Relaxed surfaces of Na16Si7O24 (P1)

Miller indices refer to the conventional cell with roughly a = 10.5 Å, b = 6.1 Å, c = 9.6 Å, alpha = 90.0°, beta = 90.0°, gamma = 90.0°. A slab's termination, or an adsorbate's site, needn't be the most stable one. Unless it was free, the lattice is the bulk crystal's, which may come from another functional.

A (100) slab (16 Na, 24 O and 7 Si atoms), relaxed in r2SCAN with the first 16 atoms held:
47
Lattice="6.0142 0 0 0.001 9.7587 0 0 0 24.0548" pbc="T T F"
O 4.873 2.552 10.586
O 4.94 7.434 10.621
O 1.38 0.055 10.674
Na 5.156 0.231 11.044
O 1.556 4.931 10.957
Na 5.23 5.11 10.968
Na 1.069 2.612 11.062
Na 1.133 7.516 11.207
Na 4.579 2.82 12.736
Na 4.115 7.505 12.796
Na 2.072 0.182 12.863
O 4.338 0.062 13.168
O 0.706 2.055 13.182
Na 2.139 5.04 13.199
O 4.552 5.053 13.227
O 1.891 7.395 13.375
Na 5.071 0.203 7.597
Na 5.025 5.11 7.613
Na 1.025 2.676 7.748
Na 1.022 7.507 7.844
O 4.797 2.535 7.857
O 4.785 7.396 7.896
O 1.293 0.091 7.961
O 1.156 4.977 8.255
Si 4.043 2.8 9.241
Si 2.133 0.344 9.296
O 2.585 1.976 9.31
O 3.588 4.421 9.267
Si 4.069 7.679 9.298
O 3.604 9.301 9.284
O 2.608 6.854 9.423
Si 2.143 5.231 9.49
O 5.798 2.002 14.34
Si 5.142 0.459 14.484
Si 5.158 5.322 14.711
O 5.564 6.963 14.727
Si 1.054 7.739 14.725
O 0.53 9.343 14.656
O 0.676 4.585 14.906
Na 1.862 1.724 15.385
O 4.236 0.642 15.795
O 4.207 4.937 15.918
O 0.941 3.746 16.127
O 1.843 7.538 16.083
Na 3.959 8.097 16.194
Na 4.923 2.862 16.39
Na 2.192 5.45 16.572

A (100) slab (16 Na, 24 O and 7 Si atoms), relaxed in r2SCAN with the first 16 atoms held:
47
Lattice="6.0142 0 0 0.001 9.7587 0 0 0 23.8446" pbc="T T F"
O 4.386 0.439 10.539
O 4.179 5.172 10.595
O 1.805 7.644 10.778
Na 4.697 2.884 10.884
O 0.69 3.929 10.92
Na 2.109 0.335 10.955
Na 4.09 7.775 10.983
Na 2.153 5.475 11.319
Na 5.251 5.3 12.638
Na 5.194 0.485 12.734
Na 1.126 3.046 12.923
Na 1.127 7.801 12.989
O 4.882 2.793 13.11
O 4.87 7.72 13.114
O 1.481 0.45 13.156
O 1.333 5.34 13.494
Na 5.047 3.097 7.17
Na 2.084 0.162 7.617
Na 4.124 7.494 7.566
O 0.789 2.027 7.819
O 4.546 5.107 7.906
O 4.3 9.711 7.85
O 1.921 7.339 8.084
Na 2.3 5.028 8.234
O 5.767 1.976 8.916
Si 5.16 0.42 9.107
O 0.596 9.355 9.254
Si 5.153 5.409 9.362
O 5.583 7.02 9.372
Si 1.065 7.763 9.362
O 0.603 4.609 9.605
Si 2.261 0.692 14.545
Si 4.191 3.112 14.518
O 3.738 4.74 14.526
Si 4.205 8.006 14.543
O 3.724 9.628 14.535
O 2.717 2.315 14.59
Si 2.295 5.568 14.749
O 2.757 7.189 14.691
O 5.083 2.862 15.822
O 5.132 7.776 15.824
O 1.47 0.411 15.904
Na 5.384 5.423 16.049
Na 5.266 0.547 16.123
O 1.638 5.29 16.179
Na 1.283 2.961 16.308
Na 1.303 7.898 16.352
